Relaxed structures: Pna21 ZnGeN2(010) on Cmcm Ta3N5(110)

2 cells of ZnGeN2(010) on 1 of Ta3N5(110), with [100] along [1-10]; the film is strained by +0.7% and −0.9% in the plane and +0.1% along its normal. The learned potential PET-MAD placed the film on the substrate, for up to three pairs of terminations. DFT then relaxed up to 6 Å on each side of the interface, with the rest of the substrate held and the rest of the film rigid, and the same atoms of each slab alone.

The interface (24 Ge, 118 N, 42 Ta and 24 Zn atoms), relaxed in r2SCAN+rVV10:
208
Lattice="5.4743 0 0 0 10.272 0 0 0 57.6" pbc="T T F"
N 0.017 5.902 7.191
N 0.022 9.509 7.193
N 0.725 2.568 7.494
Ta 0.86 7.705 7.727
Ta 1.366 0.642 7.912
Ta 1.364 4.5 7.912
N 2.422 6.398 8.034
N 2.427 9.009 8.029
N 3.302 1.212 8.394
N 3.303 3.927 8.389
Ta 4.069 5.758 8.67
Ta 4.071 9.65 8.672
Ta 4.644 2.568 8.947
N 5.16 7.705 9.218
N 0.367 0.751 9.48
N 0.366 4.384 9.479
N 3.914 5.898 10.785
N 3.913 9.512 10.784
N 4.569 2.568 11.041
Ta 4.955 7.702 11.244
Ta 0.092 0.607 11.472
Ta 0.092 4.526 11.472
N 0.919 6.36 11.825
N 0.922 9.046 11.826
N 1.83 1.224 12.092
N 1.83 3.912 12.092
Ta 2.659 5.753 12.406
Ta 2.659 9.655 12.406
Ta 3.265 2.568 12.635
N 3.649 7.704 12.78
N 4.333 0.757 13.039
N 4.333 4.379 13.039
N 2.53 5.893 14.428
N 2.53 9.515 14.428
N 3.214 2.568 14.687
Ta 3.597 7.704 14.832
Ta 4.203 0.617 15.061
Ta 4.203 4.519 15.061
N 5.033 6.36 15.375
N 5.033 9.048 15.375
N 0.459 1.224 15.716
N 0.459 3.912 15.716
Ta 1.289 5.753 16.03
Ta 1.289 9.655 16.03
Ta 1.895 2.568 16.259
N 2.278 7.704 16.404
N 2.962 0.757 16.663
N 2.962 4.379 16.663
N 1.159 5.893 18.051
N 1.159 9.515 18.051
N 1.843 2.568 18.31
Ta 2.226 7.704 18.455
Ta 2.832 0.617 18.684
Ta 2.832 4.519 18.684
N 3.662 6.36 18.998
N 3.662 9.048 18.998
N 4.563 1.224 19.339
N 4.563 3.912 19.339
Ta 5.392 5.753 19.653
Ta 5.392 9.655 19.653
Ta 0.524 2.568 19.882
N 0.907 7.704 20.027
N 1.591 0.757 20.286
N 1.591 4.379 20.286
N 5.263 5.893 21.675
N 5.263 9.515 21.675
N 0.472 2.568 21.933
Ta 0.856 7.704 22.079
Ta 1.462 0.617 22.308
Ta 1.462 4.519 22.308
N 2.291 6.36 22.622
N 2.291 9.048 22.622
N 3.192 1.224 22.963
N 3.192 3.912 22.963
Ta 4.021 5.753 23.276
Ta 4.021 9.655 23.276
Ta 4.627 2.568 23.506
N 5.011 7.704 23.651
N 0.221 0.757 23.909
N 0.221 4.379 23.909
N 3.892 5.893 25.298
N 3.892 9.515 25.298
N 4.576 2.568 25.557
Ta 4.959 7.704 25.702
Ta 0.091 0.617 25.931
Ta 0.091 4.519 25.931
N 0.916 6.355 26.236
N 0.92 9.053 26.249
N 1.823 1.225 26.579
N 1.814 3.907 26.589
Ta 2.635 5.752 26.919
Ta 2.644 9.65 26.935
Ta 3.259 2.555 27.076
N 3.641 7.718 27.3
N 4.328 0.77 27.531
N 4.308 4.358 27.502
N 2.476 5.916 28.9
N 2.471 9.514 28.934
N 3.222 2.548 29.185
Ta 3.462 7.686 29.322
Ta 4.351 0.591 29.547
Ta 4.319 4.576 29.485
N 5.012 6.383 29.796
N 5.009 9.053 29.868
N 0.535 3.861 30.111
N 0.564 1.332 30.161
Ta 1.247 5.749 30.627
Ta 1.298 9.581 30.627
Ta 2.186 2.553 30.729
N 1.895 7.693 30.891
N 2.988 4.561 31.105
N 3.039 0.568 31.223
N 0.309 5.39 32.485
N 0.36 10.203 32.515
Ge 4.061 4.657 32.643
Ge 3.997 9.873 32.645
N 3.866 2.789 32.714
Zn 0.143 1.877 32.756
Zn 0.313 7.394 32.766
N 3.96 8.059 32.753
Zn 1.283 4.744 34.142
N 3.195 5.424 34.083
N 3.188 0.285 34.175
Ge 3.082 2.121 34.246
Ge 3.166 7.292 34.195
Zn 1.3 9.819 34.238
N 1.29 2.686 34.251
N 1.401 7.82 34.378
N 4.053 2.702 35.732
N 4.109 7.793 35.746
Ge 0.354 2.14 35.815
Zn 4.006 4.732 35.815
Ge 0.409 7.257 35.843
Zn 4.021 9.813 35.839
N 0.445 0.289 35.921
N 0.46 5.401 35.901
N 1.168 2.846 37.314
Zn 3.078 2.134 37.426
Ge 1.233 4.7 37.423
Zn 3.097 7.274 37.419
N 1.187 7.983 37.352
Ge 1.234 9.838 37.431
N 3.011 0.111 37.518
N 3.011 5.247 37.518
N 0.273 0.112 38.93
N 0.273 5.248 38.93
Zn 0.352 2.141 39.038
Ge 3.968 4.701 39.023
Zn 0.352 7.277 39.038
Ge 3.968 9.837 39.023
N 3.912 2.844 39.123
N 3.912 7.98 39.123
N 3.184 0.274 40.541
N 3.184 5.41 40.541
Ge 3.131 2.128 40.64
Zn 1.27 4.701 40.628
Ge 3.131 7.264 40.64
Zn 1.27 9.837 40.628
N 1.353 2.676 40.736
N 1.353 7.812 40.736
N 4.091 2.676 42.144
N 4.091 7.812 42.144
Ge 0.393 2.128 42.24
Ge 0.393 7.264 42.24
N 0.447 0.273 42.336
Zn 4.008 4.702 42.25
N 0.447 5.409 42.336
Zn 4.008 9.838 42.25
Zn 3.089 2.14 43.842
N 1.175 2.843 43.757
Zn 3.089 7.276 43.842
N 1.175 7.979 43.757
N 3.011 0.111 43.947
Ge 1.231 4.701 43.855
N 3.011 5.247 43.947
Ge 1.231 9.837 43.855
N 0.273 0.112 45.359
N 0.273 5.248 45.359
Zn 0.352 2.141 45.467
Ge 3.968 4.701 45.452
Zn 0.352 7.277 45.467
Ge 3.968 9.837 45.452
N 3.912 2.844 45.552
N 3.912 7.98 45.552
N 3.191 0.269 46.977
Zn 1.276 4.701 47.014
N 3.191 5.405 46.977
Zn 1.276 9.837 47.014
Ge 3.132 2.124 47.059
Ge 3.132 7.26 47.059
N 1.35 2.673 47.156
N 1.35 7.809 47.156
N 4.091 2.674 48.574
N 4.091 7.81 48.574
Ge 0.387 2.143 48.678
Zn 4.041 4.691 48.741
Ge 0.387 7.279 48.678
Zn 4.041 9.827 48.741
N 0.427 0.286 48.777
N 0.427 5.422 48.777
Ge 1.526 4.606 49.987
Ge 1.526 9.742 49.987
Zn 2.981 1.991 50.126
Zn 2.981 7.127 50.126
N 1.216 2.861 50.153
N 1.216 7.997 50.153
N 3.087 0.122 50.434
N 3.087 5.258 50.434

The strained slab of Pna21 ZnGeN2(010) alone (24 Ge, 48 N and 24 Zn atoms), relaxed in r2SCAN+rVV10:
96
Lattice="5.4743 0 0 0 10.272 0 0 0 32" pbc="T T F"
N 0.357 0.111 7.005
N 0.357 5.247 7.005
Zn 0.255 1.988 7.31
N 3.956 2.856 7.295
Zn 0.256 7.124 7.31
N 3.957 7.992 7.294
Ge 4.258 4.605 7.437
Ge 4.258 9.741 7.437
N 3.165 0.281 8.671
Zn 1.301 4.691 8.696
N 3.165 5.417 8.671
Zn 1.301 9.827 8.696
Ge 3.123 2.138 8.762
Ge 3.123 7.274 8.762
N 1.353 2.679 8.871
N 1.353 7.815 8.871
N 4.083 2.671 10.291
N 4.083 7.806 10.291
Ge 0.389 2.122 10.38
Zn 4.009 4.697 10.415
Ge 0.389 7.258 10.38
Zn 4.009 9.833 10.415
N 0.449 0.267 10.462
N 0.449 5.403 10.462
N 1.174 2.839 11.893
N 1.174 7.975 11.893
Zn 3.085 2.134 11.978
Ge 1.225 4.694 11.982
Zn 3.085 7.27 11.978
Ge 1.225 9.83 11.982
N 3.004 0.107 12.078
N 3.004 5.243 12.078
N 0.267 0.108 13.489
N 0.267 5.245 13.489
Zn 0.346 2.137 13.597
Ge 3.962 4.697 13.582
Zn 0.346 7.273 13.597
Ge 3.962 9.833 13.582
N 3.906 2.84 13.682
N 3.906 7.976 13.682
N 3.178 0.27 15.1
N 3.178 5.406 15.1
Ge 3.124 2.124 15.199
Zn 1.263 4.697 15.187
Ge 3.124 7.261 15.199
Zn 1.263 9.833 15.187
N 1.347 2.672 15.296
N 1.347 7.808 15.296
N 4.085 2.672 16.703
N 4.085 7.808 16.703
Ge 0.387 2.124 16.799
Zn 4.002 4.698 16.81
Ge 0.387 7.261 16.799
Zn 4.002 9.834 16.81
N 0.44 0.269 16.895
N 0.44 5.405 16.895
N 1.169 2.839 18.317
N 1.169 7.975 18.317
Zn 3.083 2.136 18.401
Ge 1.225 4.697 18.414
Zn 3.083 7.272 18.401
Ge 1.225 9.833 18.414
N 3.004 0.107 18.506
N 3.004 5.243 18.506
N 0.267 0.108 19.918
N 0.267 5.245 19.918
Zn 0.346 2.137 20.026
Ge 3.962 4.697 20.011
Zn 0.346 7.273 20.026
Ge 3.962 9.833 20.011
N 3.906 2.84 20.111
N 3.906 7.976 20.111
N 3.184 0.265 21.536
N 3.184 5.401 21.536
Ge 3.126 2.12 21.618
Zn 1.27 4.697 21.573
Ge 3.126 7.256 21.618
Zn 1.27 9.833 21.573
N 1.344 2.669 21.715
N 1.344 7.805 21.715
N 4.085 2.67 23.133
N 4.085 7.806 23.133
Ge 0.38 2.139 23.238
Ge 0.38 7.275 23.238
N 0.421 0.282 23.336
Zn 4.035 4.687 23.3
N 0.421 5.418 23.336
Zn 4.035 9.823 23.3
Ge 1.52 4.602 24.546
Ge 1.52 9.738 24.546
Zn 2.975 1.987 24.685
N 1.21 2.857 24.712
Zn 2.975 7.123 24.685
N 1.21 7.993 24.712
N 3.081 0.118 24.993
N 3.081 5.254 24.993

The interface (24 Ge, 118 N, 42 Ta and 24 Zn atoms), relaxed in r2SCAN+rVV10:
208
Lattice="5.4743 0 0 0 10.272 0 0 0 57.6" pbc="T T F"
N 0.017 5.902 7.232
N 0.022 9.509 7.234
N 0.725 2.568 7.535
Ta 0.86 7.705 7.768
Ta 1.366 0.642 7.953
Ta 1.364 4.5 7.953
N 2.422 6.398 8.075
N 2.427 9.009 8.071
N 3.302 1.212 8.435
N 3.303 3.927 8.43
Ta 4.069 5.758 8.711
Ta 4.071 9.65 8.713
Ta 4.644 2.568 8.988
N 5.16 7.705 9.259
N 0.367 0.751 9.521
N 0.366 4.384 9.52
N 3.914 5.898 10.826
N 3.913 9.512 10.826
N 4.569 2.568 11.082
Ta 4.955 7.702 11.285
Ta 0.092 0.607 11.513
Ta 0.092 4.526 11.513
N 0.919 6.36 11.866
N 0.922 9.046 11.867
N 1.83 1.224 12.133
N 1.83 3.912 12.133
Ta 2.659 5.753 12.447
Ta 2.659 9.655 12.447
Ta 3.265 2.568 12.676
N 3.649 7.704 12.822
N 4.333 0.757 13.08
N 4.333 4.379 13.08
N 2.53 5.893 14.469
N 2.53 9.515 14.469
N 3.214 2.568 14.728
Ta 3.597 7.704 14.873
Ta 4.203 0.617 15.102
Ta 4.203 4.519 15.102
N 5.033 6.36 15.416
N 5.033 9.048 15.416
N 0.459 1.224 15.757
N 0.459 3.912 15.757
Ta 1.289 5.753 16.071
Ta 1.289 9.655 16.071
Ta 1.895 2.568 16.3
N 2.278 7.704 16.445
N 2.962 0.757 16.704
N 2.962 4.379 16.704
N 1.159 5.893 18.093
N 1.159 9.515 18.093
N 1.843 2.568 18.351
Ta 2.226 7.704 18.496
Ta 2.832 0.617 18.726
Ta 2.832 4.519 18.726
N 3.662 6.36 19.039
N 3.662 9.048 19.039
N 4.563 1.224 19.38
N 4.563 3.912 19.38
Ta 5.392 5.753 19.694
Ta 5.392 9.655 19.694
Ta 0.524 2.568 19.923
N 0.907 7.704 20.068
N 1.591 0.757 20.327
N 1.591 4.379 20.327
N 5.263 5.893 21.716
N 5.263 9.515 21.716
N 0.472 2.568 21.975
Ta 0.856 7.704 22.12
Ta 1.462 0.617 22.349
Ta 1.462 4.519 22.349
N 2.291 6.36 22.663
N 2.291 9.048 22.663
N 3.192 1.224 23.004
N 3.192 3.912 23.004
Ta 4.021 5.753 23.317
Ta 4.021 9.655 23.317
Ta 4.627 2.568 23.547
N 5.011 7.704 23.692
N 0.221 0.757 23.951
N 0.221 4.379 23.951
N 3.892 5.893 25.339
N 3.892 9.515 25.339
N 4.576 2.568 25.598
Ta 4.959 7.704 25.743
Ta 0.091 0.617 25.972
Ta 0.091 4.519 25.972
N 0.917 6.357 26.258
N 0.921 9.051 26.279
N 1.824 1.224 26.62
N 1.815 3.908 26.622
Ta 2.64 5.756 26.926
Ta 2.65 9.643 26.956
Ta 3.263 2.551 27.134
N 3.637 7.711 27.354
N 4.303 4.359 27.544
N 4.331 0.777 27.575
N 2.444 5.902 28.909
N 2.457 9.531 28.953
N 3.211 2.542 29.254
Ta 3.475 7.692 29.426
Ta 4.305 4.542 29.536
Ta 4.332 0.606 29.608
N 5.009 9.065 29.824
N 4.965 6.365 29.858
N 0.509 3.854 30.147
N 0.516 1.314 30.351
Ta 1.286 5.736 30.499
Ta 1.308 9.581 30.561
N 1.833 7.678 30.836
Ta 2.225 2.543 30.854
N 2.939 4.595 31.126
N 3.021 0.499 31.242
N 3.684 2.683 32.527
N 3.872 7.929 32.459
N 0.219 5.247 32.647
Ge 3.899 9.707 32.643
Zn 5.429 1.852 32.663
Ge 3.934 4.507 32.685
N 0.282 10.17 32.664
Zn 0.128 7.243 32.779
Ge 1.161 4.625 34.144
N 2.94 5.168 34.1
Zn 3.042 7.202 34.09
N 2.945 0.012 34.153
Zn 2.932 2.007 34.227
N 1.009 2.752 34.194
Ge 1.188 9.708 34.218
N 1.155 7.867 34.354
N 0.364 0.185 35.697
N 0.375 5.294 35.687
Ge 0.281 2.037 35.777
Zn 3.929 4.614 35.796
Ge 0.323 7.149 35.83
Zn 3.942 9.708 35.807
N 3.982 2.585 35.891
N 4.024 7.694 35.896
N 1.259 2.578 37.274
N 1.278 7.71 37.323
Ge 3.037 2.023 37.391
Zn 1.188 4.599 37.402
Ge 3.053 7.16 37.387
Zn 1.185 9.74 37.405
N 3.099 0.17 37.489
N 3.099 5.306 37.489
N 3.827 2.737 38.907
N 3.827 7.873 38.907
Zn 0.267 2.028 38.994
Ge 3.88 4.591 39.006
Zn 0.267 7.164 38.994
Ge 3.88 9.727 39.006
N 0.183 0.003 39.102
N 0.183 5.139 39.102
N 2.92 0.003 40.509
N 2.92 5.139 40.509
Zn 3.003 2.029 40.616
Ge 1.144 4.591 40.606
Zn 3.003 7.165 40.616
Ge 1.144 9.727 40.606
N 1.09 2.736 40.702
N 1.09 7.872 40.702
N 0.362 0.17 42.123
N 0.362 5.306 42.123
Ge 0.306 2.027 42.22
Zn 3.922 4.603 42.208
Ge 0.306 7.164 42.22
Zn 3.922 9.739 42.208
N 4 2.574 42.313
N 4 7.71 42.313
N 1.264 2.575 43.725
N 1.264 7.711 43.725
Ge 3.043 2.027 43.818
Zn 1.184 4.604 43.833
Ge 3.043 7.163 43.818
Zn 1.184 9.74 43.833
N 3.099 0.17 43.918
N 3.099 5.306 43.918
N 3.827 2.737 45.336
N 3.827 7.873 45.336
Zn 0.267 2.028 45.423
Ge 3.88 4.591 45.434
Zn 0.267 7.164 45.423
Ge 3.88 9.727 45.434
N 0.183 0.003 45.531
N 0.183 5.139 45.531
N 2.931 5.131 46.948
N 2.931 10.268 46.948
Zn 2.987 2.022 47.002
Ge 1.148 4.584 47.019
Zn 2.987 7.158 47.002
Ge 1.148 9.72 47.019
N 1.077 2.728 47.127
N 1.077 7.864 47.127
N 0.376 0.159 48.553
N 0.376 5.295 48.553
Ge 0.298 2.011 48.661
Zn 3.966 4.59 48.705
Ge 0.298 7.147 48.661
Zn 3.966 9.726 48.705
N 4.013 2.59 48.761
N 4.013 7.726 48.761
Ge 2.888 1.807 49.975
Ge 2.888 6.943 49.975
N 1.266 2.58 50.132
Zn 1.434 4.483 50.067
N 1.266 7.716 50.132
Zn 1.434 9.619 50.067
N 3.146 0.14 50.393
N 3.146 5.276 50.393

The strained slab of Pna21 ZnGeN2(010) alone (24 Ge, 48 N and 24 Zn atoms), relaxed in r2SCAN+rVV10:
96
Lattice="5.4743 0 0 0 10.272 0 0 0 32" pbc="T T F"
N 3.759 2.691 7.026
N 3.759 7.827 7.026
N 0.158 0 7.291
Zn 0.013 1.913 7.33
N 0.158 5.136 7.291
Zn 0.013 7.049 7.331
Ge 4.003 4.367 7.421
Ge 4.003 9.503 7.421
N 2.885 0.008 8.662
Zn 2.934 2.01 8.7
N 2.885 5.144 8.662
Zn 2.934 7.147 8.7
Ge 1.124 4.567 8.755
Ge 1.125 9.704 8.755
N 1.055 2.717 8.872
N 1.055 7.853 8.872
N 0.346 0.148 10.295
N 0.346 5.284 10.295
Ge 0.272 2.004 10.395
Zn 3.911 4.581 10.4
Ge 0.272 7.14 10.395
Zn 3.911 9.717 10.4
N 3.966 2.554 10.467
N 3.966 7.691 10.467
N 1.236 2.559 11.891
N 1.236 7.695 11.891
Ge 3.013 2.013 11.971
Zn 1.157 4.582 11.995
Ge 3.013 7.149 11.971
Zn 1.157 9.719 11.995
N 3.069 0.157 12.074
N 3.069 5.293 12.074
N 3.798 2.723 13.493
N 3.798 7.859 13.493
Zn 0.237 2.014 13.579
Ge 3.851 4.577 13.591
Zn 0.237 7.15 13.579
Ge 3.851 9.713 13.591
N 0.154 5.125 13.688
N 0.154 10.261 13.688
N 2.891 5.125 15.095
N 2.891 10.261 15.095
Zn 2.974 2.015 15.202
Ge 1.114 4.577 15.192
Zn 2.974 7.151 15.202
Ge 1.114 9.713 15.192
N 1.06 2.722 15.287
N 1.06 7.858 15.287
N 0.332 0.156 16.709
N 0.332 5.292 16.709
Ge 0.276 2.014 16.806
Zn 3.892 4.589 16.793
Ge 0.276 7.15 16.806
Zn 3.892 9.725 16.793
N 3.971 2.56 16.899
N 3.971 7.696 16.899
N 1.234 2.561 18.31
N 1.234 7.697 18.31
Ge 3.014 2.013 18.404
Zn 1.155 4.59 18.418
Ge 3.014 7.149 18.404
Zn 1.155 9.726 18.418
N 3.069 0.157 18.503
N 3.069 5.293 18.503
N 3.798 2.723 19.921
N 3.798 7.859 19.921
Zn 0.237 2.014 20.008
Ge 3.851 4.577 20.02
Zn 0.237 7.15 20.008
Ge 3.851 9.713 20.02
N 0.154 5.125 20.117
N 0.154 10.261 20.117
N 2.901 5.118 21.533
N 2.901 10.254 21.533
Zn 2.957 2.008 21.588
Ge 1.118 4.57 21.604
Zn 2.957 7.144 21.588
Ge 1.118 9.706 21.604
N 1.048 2.714 21.712
N 1.048 7.85 21.712
N 0.346 0.145 23.139
N 0.346 5.281 23.139
Ge 0.268 1.997 23.246
Ge 0.268 7.133 23.246
N 3.983 2.576 23.347
Zn 3.936 4.577 23.291
N 3.983 7.712 23.347
Zn 3.936 9.713 23.291
Ge 2.858 1.793 24.561
Ge 2.858 6.929 24.561
N 1.236 2.566 24.717
Zn 1.404 4.469 24.653
N 1.236 7.702 24.717
Zn 1.404 9.605 24.653
N 3.116 0.126 24.979
N 3.116 5.262 24.979
